Relaxed structures: I-4 Ni3P(100) on I4/mmm K2HgO2(001)

2 cells of Ni3P(100) on 5 of K2HgO2(001), with [010] along [2-10]; the film is strained by −0.1% and −2.5% in the plane and +2.0% along its normal. The learned potential PET-MAD placed the film on the substrate, for up to three pairs of terminations. DFT then relaxed up to 6 Å on each side of the interface, with the rest of the substrate held and the rest of the film rigid, and the same atoms of each slab alone.

The interface (15 Hg, 30 K, 72 Ni, 30 O and 24 P atoms), relaxed in r2SCAN+rVV10:
171
Lattice="3.856 7.7119 0 -7.7119 3.856 0 0 0 48" pbc="T T F"
K -1.921 1.931 7.218
K -5.777 5.787 7.218
K -1.921 5.787 7.218
K 1.935 5.787 7.218
K -1.921 9.643 7.218
O -7.704 3.859 7.639
O -3.848 3.859 7.639
O 0.008 3.859 7.639
O -3.848 7.715 7.639
O 0.008 7.715 7.639
Hg -7.708 3.859 9.614
Hg -3.852 3.859 9.614
Hg 0.004 3.859 9.614
Hg -3.852 7.715 9.614
Hg 0.004 7.715 9.614
O -3.861 3.855 11.585
O -0.005 3.855 11.585
O -3.861 7.711 11.585
O -0.005 7.711 11.585
O 3.851 7.711 11.585
K -1.928 1.928 11.97
K -5.784 5.784 11.97
K -1.928 5.784 11.97
K 1.928 5.784 11.97
K -1.928 9.64 11.97
K 0 0 14.209
K -3.856 3.856 14.209
K 0 3.856 14.209
K -3.856 7.712 14.209
K 0 7.712 14.209
O -1.928 1.928 14.6
O -5.784 5.784 14.6
O -1.928 5.784 14.6
O 1.928 5.784 14.6
O -1.928 9.64 14.6
Hg -1.928 1.928 16.587
Hg -5.784 5.784 16.587
Hg -1.928 5.784 16.587
Hg 1.928 5.784 16.587
Hg -1.928 9.64 16.587
O -1.928 1.928 18.573
O -5.784 5.784 18.573
O -1.928 5.784 18.573
O 1.928 5.784 18.573
O -1.928 9.64 18.573
K 0 0 18.964
K -3.856 3.856 18.964
K 0 3.856 18.964
K -3.856 7.712 18.964
K 0 7.712 18.964
K -1.928 1.928 21.203
K -5.784 5.784 21.203
K -1.928 5.784 21.203
K 1.928 5.784 21.203
K -1.928 9.64 21.203
O -3.871 3.834 21.392
O 0.003 3.863 21.443
O -3.865 7.712 21.719
O -0.029 7.722 21.66
O -0.033 0.026 21.968
Hg -3.871 3.882 23.345
Hg 0.096 3.736 23.403
Hg 0.028 7.685 23.63
Hg -3.635 7.81 23.688
Hg 3.689 7.699 23.956
O 0.164 3.634 25.344
O -3.852 3.953 25.284
K -1.887 5.498 25.565
O 0.251 7.684 25.62
O -3.436 7.838 25.688
K -1.777 9.982 25.795
K 1.92 5.526 26.001
O 3.704 7.631 26.009
K -1.901 2.094 26.117
K -5.693 5.724 26.202
Ni -0.451 7.367 27.276
Ni -2.868 8 27.553
Ni 3.615 7.455 27.884
Ni -0.546 9.317 28.429
P -0.746 5.642 28.464
P -4.726 7.693 28.529
Ni 0.803 4.045 28.699
Ni -2.985 5.936 28.729
P -6.375 4.115 29.149
Ni -0.382 1.851 29.173
P -2.563 2.252 29.202
Ni -4.203 3.865 29.163
Ni 2.618 5.709 29.545
Ni -1.279 7.464 29.598
Ni 1.378 7.857 29.732
Ni -2.539 9.732 29.684
Ni -5.579 6.058 29.812
Ni -1.688 4.137 29.856
Ni 0.27 5.608 30.444
Ni -3.635 7.534 30.425
P 0.276 3.311 30.715
P -3.588 5.269 30.732
Ni 3.696 7.678 30.771
Ni -0.186 9.615 30.854
Ni -5.362 4.077 31.348
Ni -1.509 2.153 31.357
P -0.092 7.487 31.43
P -3.972 9.424 31.412
Ni 1.978 4.178 31.781
Ni -1.871 6.082 31.799
Ni 1.868 6.659 32.122
Ni -2.024 8.562 32.107
Ni 0.876 1.887 32.286
Ni -2.985 3.822 32.296
Ni -0.404 4.283 32.602
Ni -4.267 6.224 32.608
P -0.865 0.757 32.897
P -4.734 2.683 32.905
Ni 0.757 8.803 33.039
Ni -3.113 10.732 33.019
Ni -0.311 6.688 33.62
Ni -4.167 8.616 33.62
P 1.305 5.109 33.737
P -2.551 7.037 33.737
Ni -1.267 2.61 34.033
Ni -5.123 4.538 34.033
Ni 1.443 3.03 34.331
Ni -2.413 4.958 34.331
Ni 2.089 7.103 34.515
Ni -1.767 9.031 34.515
Ni 0.284 0.761 34.834
Ni -3.571 2.689 34.834
P 0.258 8.186 35.236
P -3.598 10.114 35.236
Ni -0.181 4.754 35.3
Ni -4.037 6.682 35.3
Ni 2.362 5.007 35.829
Ni -1.494 6.935 35.829
P -0.101 2.643 35.899
P -3.957 4.571 35.899
Ni -1.877 1.289 36.274
Ni -5.733 3.217 36.274
Ni -1.987 3.768 36.619
Ni -5.843 5.696 36.619
Ni 0.838 6.661 36.762
Ni -3.018 8.589 36.762
Ni 3.42 7.197 37.054
Ni -0.436 9.125 37.054
P -0.914 5.575 37.459
P -4.77 7.503 37.459
Ni 0.722 4.007 37.558
Ni -3.134 5.935 37.558
Ni -0.283 1.877 38.051
Ni -4.139 3.805 38.051
P -2.537 2.23 38.185
P -6.393 4.158 38.185
Ni 2.581 5.55 38.499
Ni -1.275 7.478 38.499
Ni 1.399 7.852 38.722
Ni -2.457 9.78 38.722
Ni -1.841 4.176 39.071
Ni -5.697 6.104 39.071
Ni 0.183 5.605 39.381
Ni -3.672 7.533 39.381
Ni 3.692 7.638 39.662
Ni -0.164 9.566 39.662
P 0.109 3.33 39.872
P -3.747 5.258 39.872
Ni -1.504 1.9 40.159
Ni -5.36 3.828 40.159
Ni 1.918 4.288 40.473
Ni -1.938 6.216 40.473
P -0.111 7.559 40.508
P -3.966 9.487 40.508
Ni 1.838 6.729 40.808
Ni -2.018 8.656 40.808

The strained slab of I-4 Ni3P(100) alone (72 Ni and 24 P atoms), relaxed in r2SCAN+rVV10:
96
Lattice="3.856 7.7119 0 -7.7119 3.856 0 0 0 25.92" pbc="T T F"
Ni 0.829 6.661 6.627
Ni -3.026 8.588 6.627
P -0.982 5.651 6.784
Ni 3.421 7.124 6.84
P -4.837 7.579 6.784
Ni -0.434 9.049 6.841
Ni 0.72 4.081 7.06
Ni -3.136 6.009 7.06
P -2.534 2.234 7.511
P -6.39 4.162 7.512
Ni -0.369 1.859 7.616
Ni -4.224 3.787 7.615
Ni 2.524 5.477 8.098
Ni -1.334 7.406 8.1
Ni -1.747 4.149 8.245
Ni -5.603 6.077 8.245
Ni 1.492 7.94 8.369
Ni -2.365 9.868 8.368
Ni 0.202 5.593 8.873
Ni -3.655 7.521 8.873
P 0.27 3.348 9.127
P -3.586 5.275 9.127
Ni 3.744 7.691 9.298
Ni -0.112 9.619 9.298
Ni -1.477 2.174 9.812
Ni -5.333 4.101 9.811
P -0.095 7.473 9.898
P -3.952 9.401 9.898
Ni 1.971 4.153 10.252
Ni -1.885 6.08 10.253
Ni 1.876 6.631 10.583
Ni -1.98 8.558 10.583
Ni 0.89 1.909 10.731
Ni -2.966 3.837 10.731
Ni -0.401 4.29 11.049
Ni -4.258 6.218 11.049
P -0.845 0.762 11.354
P -4.701 2.69 11.354
Ni 0.78 8.803 11.491
Ni -3.076 10.731 11.491
Ni -0.304 6.691 12.076
Ni -4.16 8.619 12.076
P 1.313 5.112 12.194
P -2.543 7.04 12.194
Ni -1.26 2.613 12.489
Ni -5.116 4.541 12.489
Ni 1.451 3.033 12.787
Ni -2.405 4.961 12.787
Ni 2.096 7.106 12.971
Ni -1.76 9.034 12.971
Ni 0.292 0.765 13.29
Ni -3.564 2.693 13.29
P 0.266 8.189 13.693
P -3.59 10.117 13.693
Ni -0.173 4.758 13.757
Ni -4.029 6.686 13.757
Ni 2.369 5.011 14.286
Ni -1.487 6.939 14.286
P -0.094 2.646 14.355
P -3.949 4.574 14.355
Ni -1.869 1.292 14.731
Ni -5.725 3.22 14.731
Ni -1.979 3.771 15.076
Ni -5.835 5.699 15.076
Ni 0.845 6.665 15.218
Ni -3.011 8.593 15.218
Ni 3.427 7.201 15.511
Ni -0.428 9.129 15.511
P -0.906 5.578 15.915
P -4.762 7.506 15.915
Ni 0.73 4.011 16.014
Ni -3.126 5.939 16.014
Ni -0.276 1.88 16.508
Ni -4.132 3.808 16.508
P -2.529 2.233 16.641
P -6.385 4.161 16.641
Ni 2.589 5.554 16.956
Ni -1.267 7.482 16.956
Ni 1.406 7.855 17.178
Ni -2.45 9.783 17.178
Ni -1.833 4.179 17.528
Ni -5.689 6.107 17.528
Ni 0.191 5.608 17.837
Ni -3.665 7.536 17.837
Ni 3.7 7.641 18.118
Ni -0.156 9.569 18.118
P 0.116 3.334 18.328
P -3.74 5.262 18.328
Ni -1.496 1.903 18.615
Ni -5.352 3.831 18.615
Ni 1.926 4.292 18.929
Ni -1.93 6.22 18.929
P -0.103 7.562 18.965
P -3.959 9.49 18.965
Ni 1.846 6.732 19.264
Ni -2.01 8.66 19.264

The interface (15 Hg, 30 K, 72 Ni, 30 O and 24 P atoms), relaxed in r2SCAN+rVV10:
171
Lattice="3.856 7.7119 0 -7.7119 3.856 0 0 0 48" pbc="T T F"
K -1.921 1.931 7.328
K -5.777 5.787 7.328
K -1.921 5.787 7.328
K 1.935 5.787 7.328
K -1.921 9.643 7.328
O -7.704 3.859 7.749
O -3.848 3.859 7.749
O 0.008 3.859 7.749
O -3.848 7.715 7.749
O 0.008 7.715 7.749
Hg -7.708 3.859 9.724
Hg -3.852 3.859 9.724
Hg 0.004 3.859 9.724
Hg -3.852 7.715 9.724
Hg 0.004 7.715 9.724
O -3.861 3.855 11.695
O -0.005 3.855 11.695
O -3.861 7.711 11.695
O -0.005 7.711 11.695
O 3.851 7.711 11.695
K -1.928 1.928 12.08
K -5.784 5.784 12.08
K -1.928 5.784 12.08
K 1.928 5.784 12.08
K -1.928 9.64 12.08
K 0 0 14.319
K -3.856 3.856 14.319
K 0 3.856 14.319
K -3.856 7.712 14.319
K 0 7.712 14.319
O -1.928 1.928 14.71
O -5.784 5.784 14.71
O -1.928 5.784 14.71
O 1.928 5.784 14.71
O -1.928 9.64 14.71
Hg -1.928 1.928 16.697
Hg -5.784 5.784 16.697
Hg -1.928 5.784 16.697
Hg 1.928 5.784 16.697
Hg -1.928 9.64 16.697
O -1.928 1.928 18.683
O -5.784 5.784 18.683
O -1.928 5.784 18.683
O 1.928 5.784 18.683
O -1.928 9.64 18.683
K 0 0 19.074
K -3.856 3.856 19.074
K 0 3.856 19.074
K -3.856 7.712 19.074
K 0 7.712 19.074
K -1.928 1.928 21.313
K -5.784 5.784 21.313
K -1.928 5.784 21.313
K 1.928 5.784 21.313
K -1.928 9.64 21.313
O -3.848 11.562 21.535
O -3.853 3.855 21.562
O 0.021 3.846 21.779
O -3.872 7.709 21.822
O -0.003 7.716 21.943
Hg -0.022 0.062 23.497
Hg -3.918 3.827 23.527
Hg 0.104 3.892 23.746
Hg -3.883 7.65 23.799
Hg -0.035 7.755 23.925
O -0.078 0.122 25.436
O -3.94 3.818 25.476
O 0.021 3.946 25.748
K -2.031 5.64 25.689
O -3.868 7.651 25.808
K 2.044 6.005 25.884
O -0.041 7.754 25.948
K -1.959 9.732 26.041
K -2.017 2.034 26.064
K -5.891 5.599 26.117
Ni 0.202 4.17 27.581
Ni -3.757 7.375 27.732
Ni -0.096 7.677 27.946
P 2.07 4.485 28.528
P -1.88 6.504 28.49
Ni -3.929 9.741 28.508
Ni -4.275 4.293 28.713
Ni -0.529 2.261 28.768
P 1.662 8.552 29.027
Ni -1.728 4.461 29.112
P -2.1 10.687 29.066
Ni -5.619 6.322 29.216
Ni -2.163 8.416 29.51
Ni 1.61 6.399 29.552
Ni -3.964 2.002 29.767
Ni -0.193 0.118 29.903
Ni 0.449 4.188 30.058
Ni -3.389 6.158 30.055
Ni -0.681 6.551 30.338
Ni -4.538 8.422 30.465
P -3.252 4.05 30.643
P 0.568 2.095 30.697
Ni -1.724 2.473 30.814
Ni -5.541 4.375 30.826
Ni 1.164 8.029 31.347
Ni -2.701 9.962 31.363
P 2.778 6.466 31.496
P -1.073 8.404 31.46
Ni -1.531 4.871 31.795
Ni -5.403 6.739 31.849
Ni 1.022 5.339 32.086
Ni -2.819 7.278 32.103
Ni -3.844 2.497 32.229
Ni 0.029 0.571 32.303
Ni -0.116 3.053 32.595
Ni -3.938 4.958 32.591
P -1.879 1.696 32.994
P -5.71 3.618 32.999
Ni -0.486 7.012 33.059
Ni -4.344 8.937 33.081
Ni 2.057 7.29 33.6
Ni -1.799 9.218 33.6
P 1.621 3.849 33.665
P -2.234 5.777 33.665
Ni -2.258 3.56 34.067
Ni -6.114 5.488 34.067
Ni -0.206 4.937 34.386
Ni -4.062 6.865 34.386
Ni 0.431 9.008 34.57
Ni -3.425 10.936 34.57
Ni -0.704 1.724 34.867
Ni -4.56 3.652 34.867
P 0.574 6.934 35.166
P -3.282 8.862 35.166
Ni 2.188 5.353 35.279
Ni -1.668 7.281 35.279
Ni 1.105 3.246 35.854
Ni -2.751 5.174 35.854
P -1.125 3.58 36.002
P -4.981 5.508 36.002
Ni 2.299 7.752 36.301
Ni -1.557 9.68 36.301
Ni -2.855 2.42 36.614
Ni -6.711 4.348 36.614
Ni 0.004 5.412 36.763
Ni -3.852 7.34 36.763
Ni -0.077 7.892 37.094
Ni -3.933 9.82 37.094
P 1.981 4.574 37.449
P -1.875 6.502 37.449
Ni -0.493 2.149 37.519
Ni -4.349 4.077 37.519
Ni -1.862 4.351 38.037
Ni -5.718 6.279 38.037
P 1.618 8.693 38.211
P -2.237 10.621 38.211
Ni 1.673 6.448 38.46
Ni -2.183 8.376 38.46
Ni 0.383 4.099 38.972
Ni -3.473 6.027 38.972
Ni -0.225 0.173 39.095
Ni -4.081 2.101 39.095
Ni -0.644 6.567 39.252
Ni -4.5 8.495 39.252
Ni -1.605 2.47 39.729
Ni -5.461 4.398 39.729
P 0.565 2.098 39.812
P -3.291 4.026 39.812
Ni 1.184 7.972 40.282
Ni -2.672 9.9 40.282
Ni -1.525 4.901 40.504
Ni -5.381 6.829 40.504
P 2.885 6.389 40.57
P -0.97 8.317 40.57
Ni 1.041 5.434 40.706
Ni -2.815 7.362 40.706

The strained slab of I-4 Ni3P(100) alone (72 Ni and 24 P atoms), relaxed in r2SCAN+rVV10:
96
Lattice="3.856 7.7119 0 -7.7119 3.856 0 0 0 25.92" pbc="T T F"
Ni 0.092 5.321 6.59
Ni -3.764 7.249 6.59
P 2.033 4.488 6.941
P -1.823 6.416 6.941
Ni -0.007 7.763 6.924
Ni -3.863 9.691 6.924
Ni -0.454 2.428 7.286
Ni -4.31 4.356 7.286
P 1.79 8.712 7.556
P -2.066 10.64 7.557
Ni -1.784 4.414 7.77
Ni -5.64 6.342 7.77
Ni 1.727 6.463 8.051
Ni -2.129 8.391 8.051
Ni -0.108 0.134 8.369
Ni -3.964 2.062 8.369
Ni 0.497 4.206 8.694
Ni -3.359 6.133 8.694
Ni -0.667 6.512 8.939
Ni -4.523 8.44 8.94
P 0.582 2.109 9.248
P -3.274 4.037 9.248
Ni -1.686 2.442 9.384
Ni -5.542 4.371 9.385
Ni 1.182 8.019 9.913
Ni -2.674 9.947 9.913
P 2.811 6.463 9.999
P -1.045 8.39 9.999
Ni -1.526 4.851 10.38
Ni -5.382 6.779 10.38
Ni 1.055 5.368 10.676
Ni -2.801 7.296 10.676
Ni 0.03 0.562 10.819
Ni -3.826 2.49 10.819
Ni -0.091 3.045 11.166
Ni -3.946 4.973 11.166
P -1.857 1.692 11.553
P -5.713 3.619 11.553
Ni -0.472 7.026 11.627
Ni -4.328 8.954 11.627
P 1.637 3.854 12.224
P -2.219 5.782 12.224
Ni 2.073 7.295 12.16
Ni -1.783 9.223 12.16
Ni -2.243 3.565 12.627
Ni -6.098 5.493 12.627
Ni -0.19 4.942 12.945
Ni -4.046 6.87 12.945
Ni 0.447 9.013 13.13
Ni -3.409 10.941 13.13
Ni -0.689 1.729 13.427
Ni -4.545 3.657 13.427
P 0.589 6.939 13.726
P -3.267 8.867 13.726
Ni 2.203 5.358 13.839
Ni -1.653 7.286 13.839
Ni 1.121 3.251 14.414
Ni -2.735 5.179 14.414
P -1.109 3.585 14.562
P -4.965 5.513 14.562
Ni 2.314 7.757 14.861
Ni -1.542 9.685 14.861
Ni -2.839 2.425 15.174
Ni -6.695 4.353 15.174
Ni 0.019 5.417 15.323
Ni -3.837 7.345 15.323
Ni -0.061 7.897 15.654
Ni -3.917 9.825 15.654
P 1.996 4.579 16.008
P -1.86 6.506 16.008
Ni -0.478 2.154 16.079
Ni -4.334 4.082 16.079
Ni -1.846 4.356 16.597
Ni -5.702 6.284 16.597
P 1.634 8.698 16.77
P -2.222 10.626 16.77
Ni 1.689 6.453 17.02
Ni -2.167 8.38 17.02
Ni 0.398 4.104 17.532
Ni -3.458 6.032 17.532
Ni -0.209 0.178 17.654
Ni -4.065 2.106 17.654
Ni -0.629 6.572 17.812
Ni -4.485 8.5 17.812
Ni -1.589 2.475 18.288
Ni -5.445 4.403 18.288
P 0.581 2.103 18.371
P -3.275 4.031 18.371
Ni 1.2 7.977 18.841
Ni -2.656 9.905 18.841
Ni -1.509 4.906 19.063
P 2.901 6.394 19.13
Ni -5.365 6.834 19.063
P -0.955 8.322 19.13
Ni 1.057 5.439 19.265
Ni -2.799 7.367 19.265

The interface (15 Hg, 30 K, 72 Ni, 30 O and 24 P atoms), relaxed in r2SCAN+rVV10:
171
Lattice="3.856 7.7119 0 -7.7119 3.856 0 0 0 48" pbc="T T F"
K -1.921 1.931 6.923
K -5.777 5.787 6.923
K -1.921 5.787 6.923
K 1.935 5.787 6.923
K -1.921 9.643 6.923
O -7.704 3.859 7.344
O -3.848 3.859 7.344
O 0.008 3.859 7.344
O -3.848 7.715 7.344
O 0.008 7.715 7.344
Hg -7.708 3.859 9.319
Hg -3.852 3.859 9.319
Hg 0.004 3.859 9.319
Hg -3.852 7.715 9.319
Hg 0.004 7.715 9.319
O -3.861 3.855 11.289
O -0.005 3.855 11.289
O -3.861 7.711 11.289
O -0.005 7.711 11.289
O 3.851 7.711 11.289
K -1.928 1.928 11.675
K -5.784 5.784 11.675
K -1.928 5.784 11.675
K 1.928 5.784 11.675
K -1.928 9.64 11.675
K 0 0 13.914
K -3.856 3.856 13.914
K 0 3.856 13.914
K -3.856 7.712 13.914
K 0 7.712 13.914
O -1.928 1.928 14.305
O -5.784 5.784 14.305
O -1.928 5.784 14.305
O 1.928 5.784 14.305
O -1.928 9.64 14.305
Hg -1.928 1.928 16.291
Hg -5.784 5.784 16.291
Hg -1.928 5.784 16.291
Hg 1.928 5.784 16.291
Hg -1.928 9.64 16.291
O -1.928 1.928 18.277
O -5.784 5.784 18.277
O -1.928 5.784 18.277
O 1.928 5.784 18.277
O -1.928 9.64 18.277
K 0 0 18.669
K -3.856 3.856 18.669
K 0 3.856 18.669
K -3.856 7.712 18.669
K 0 7.712 18.669
K -1.928 1.928 20.908
K -5.784 5.784 20.908
K -1.928 5.784 20.908
K 1.928 5.784 20.908
K -1.928 9.64 20.908
O -3.858 3.845 21.281
O 0.008 3.854 21.286
O -3.865 7.718 21.334
O 0.005 7.721 21.283
O -3.855 11.565 21.343
Hg -3.877 3.809 23.251
Hg 0.016 3.846 23.257
Hg -3.916 7.737 23.306
Hg 3.847 7.695 23.316
Hg 0.003 7.752 23.254
O -3.879 3.812 25.209
O -0.012 3.853 25.218
O -0.02 7.749 25.212
O -3.92 7.73 25.274
O 3.832 7.689 25.283
K -1.947 5.807 25.434
K -5.811 5.711 25.653
K -1.926 1.937 25.784
K 1.887 5.835 25.763
K -1.963 9.615 25.871
P 0.558 3.783 28.36
P -3.298 5.714 28.421
Ni -4.92 7.257 28.386
Ni -1.079 5.299 28.453
Ni -3.662 2.274 28.903
Ni -7.52 4.202 28.852
Ni -1.175 2.655 29.064
Ni -5.037 4.564 29.059
Ni 1.596 5.555 29.145
Ni -2.239 7.505 29.129
Ni 1.538 8.105 29.497
Ni -2.32 10.04 29.511
P -0.199 6.798 29.719
P -4.056 8.728 29.707
Ni 1.156 2.434 29.983
Ni -2.715 4.345 30.023
Ni -4.008 6.548 30.55
P -0.622 1.183 30.582
P -4.494 3.116 30.614
Ni -0.147 4.604 30.581
Ni 3.219 6.665 30.882
Ni -0.638 8.591 30.899
Ni -2.448 2.253 31.294
Ni -6.321 4.203 31.294
Ni 2.119 4.422 31.417
Ni -1.745 6.343 31.417
Ni 0.898 6.743 31.693
Ni -2.962 8.674 31.691
P -1.66 4.264 32.08
P -5.514 6.205 32.071
Ni -0.054 2.655 32.191
Ni -3.925 4.603 32.203
Ni 2.753 8.233 32.765
Ni -1.107 10.166 32.772
P 0.516 8.585 32.871
P -3.344 10.513 32.867
Ni 0.081 5.069 33.192
Ni -3.775 7.002 33.189
Ni 2.626 5.543 33.477
Ni -1.229 7.471 33.474
Ni -2.214 2.705 33.677
Ni -6.073 4.636 33.677
Ni 1.508 3.258 33.986
Ni -2.347 5.186 33.986
P -0.248 1.908 34.389
P -4.104 3.836 34.389
Ni 1.126 7.21 34.453
Ni -2.73 9.137 34.453
Ni 3.672 7.495 34.993
Ni -0.184 9.422 34.993
P -0.619 5.981 35.058
P -4.475 7.909 35.058
Ni -0.643 3.764 35.46
Ni -4.499 5.692 35.46
Ni 1.409 5.141 35.779
Ni -2.446 7.069 35.779
Ni -1.807 1.501 35.965
Ni -5.663 3.429 35.965
Ni 0.905 1.898 36.248
Ni -2.951 3.826 36.248
P 2.201 7.153 36.577
P -1.654 9.081 36.577
Ni -0.038 7.501 36.683
Ni -3.894 9.429 36.683
Ni -1.114 5.381 37.238
Ni -4.97 7.309 37.238
P 0.5 3.767 37.374
P -3.356 5.695 37.374
Ni 0.055 0.251 37.743
Ni -3.801 2.179 37.743
Ni -1.209 2.589 38.003
Ni -5.065 4.517 38.003
Ni 1.609 5.612 38.136
Ni -2.246 7.54 38.136
Ni 1.513 8.079 38.546
Ni -2.343 10.007 38.546
P -0.277 6.735 38.835
P -4.133 8.663 38.835
Ni 1.134 2.342 38.869
Ni -2.722 4.271 38.869
Ni -0.206 4.549 39.415
Ni -4.062 6.477 39.415
P -0.652 1.081 39.719
P -4.508 3.008 39.719
Ni 3.219 6.62 39.929
Ni -0.637 8.548 39.929
Ni -2.435 2.293 40.311
Ni -6.291 4.221 40.311
Ni 2.088 4.342 40.364
Ni -1.768 6.27 40.364
Ni 0.897 6.52 40.534
Ni -2.959 8.448 40.534
Ni 0.016 2.678 41.01
Ni -3.84 4.606 41.01
P -1.629 4.203 41.069
P -5.485 6.131 41.069

The strained slab of I-4 Ni3P(100) alone (72 Ni and 24 P atoms), relaxed in r2SCAN+rVV10:
96
Lattice="3.856 7.7119 0 -7.7119 3.856 0 0 0 25.92" pbc="T T F"
P 0.551 3.776 6.602
P -3.305 5.704 6.602
Ni -1.089 5.298 6.654
Ni -4.945 7.227 6.654
Ni -3.657 2.282 7.139
Ni -7.513 4.209 7.139
Ni -1.185 2.645 7.303
Ni -5.041 4.573 7.303
Ni 1.592 5.552 7.371
Ni -2.264 7.48 7.371
Ni 1.527 8.101 7.756
Ni -2.329 10.029 7.756
P -0.215 6.784 7.951
P -4.07 8.712 7.951
Ni 1.136 2.434 8.243
Ni -2.72 4.362 8.244
P -0.646 1.189 8.843
P -4.502 3.117 8.843
Ni -0.165 4.608 8.801
Ni -4.021 6.537 8.801
Ni 3.21 6.658 9.125
Ni -0.646 8.586 9.125
Ni -2.471 2.267 9.536
Ni -6.327 4.195 9.536
Ni 2.101 4.418 9.652
Ni -1.755 6.346 9.652
Ni 0.886 6.741 9.93
Ni -2.969 8.669 9.93
P -1.669 4.271 10.314
P -5.525 6.199 10.314
Ni -0.074 2.664 10.437
Ni -3.93 4.592 10.437
Ni 2.741 8.23 11.005
Ni -1.115 10.158 11.005
P 0.504 8.579 11.106
P -3.352 10.507 11.106
Ni 0.073 5.066 11.427
Ni -3.784 6.994 11.427
Ni 2.616 5.539 11.713
Ni -1.24 7.467 11.713
Ni -2.225 2.702 11.916
Ni -6.081 4.63 11.916
Ni 1.499 3.253 12.223
Ni -2.357 5.181 12.223
P -0.257 1.903 12.625
P -4.113 3.83 12.625
Ni 1.116 7.204 12.69
Ni -2.74 9.132 12.69
Ni 3.663 7.489 13.23
Ni -0.193 9.417 13.23
P -0.629 5.976 13.294
P -4.485 7.904 13.294
Ni -0.653 3.759 13.697
Ni -4.509 5.687 13.697
Ni 1.4 5.136 14.015
Ni -2.456 7.064 14.015
Ni -1.817 1.496 14.201
Ni -5.673 3.424 14.201
Ni 0.895 1.893 14.484
Ni -2.961 3.821 14.484
P 2.192 7.148 14.814
P -1.664 9.076 14.814
Ni -0.047 7.496 14.92
Ni -3.903 9.424 14.92
Ni -1.124 5.376 15.474
Ni -4.98 7.304 15.474
P 0.491 3.762 15.61
P -3.365 5.69 15.61
Ni 0.046 0.245 15.98
Ni -3.81 2.174 15.98
Ni -1.218 2.584 16.24
Ni -5.074 4.512 16.24
Ni 1.6 5.607 16.373
Ni -2.256 7.535 16.373
Ni 1.503 8.074 16.782
Ni -2.353 10.002 16.782
Ni 1.124 2.337 17.106
Ni -2.732 4.265 17.106
P -0.286 6.729 17.071
P -4.143 8.657 17.071
Ni -0.216 4.544 17.652
Ni -4.072 6.472 17.652
P -0.662 1.075 17.956
P -4.518 3.003 17.956
Ni 3.209 6.615 18.166
Ni -0.646 8.543 18.166
Ni -2.444 2.288 18.547
Ni -6.3 4.216 18.547
Ni 2.078 4.337 18.6
Ni -1.778 6.265 18.6
Ni 0.887 6.515 18.77
Ni -2.969 8.443 18.77
Ni 0.006 2.673 19.246
Ni -3.85 4.601 19.246
P -1.639 4.198 19.305
P -5.495 6.126 19.305
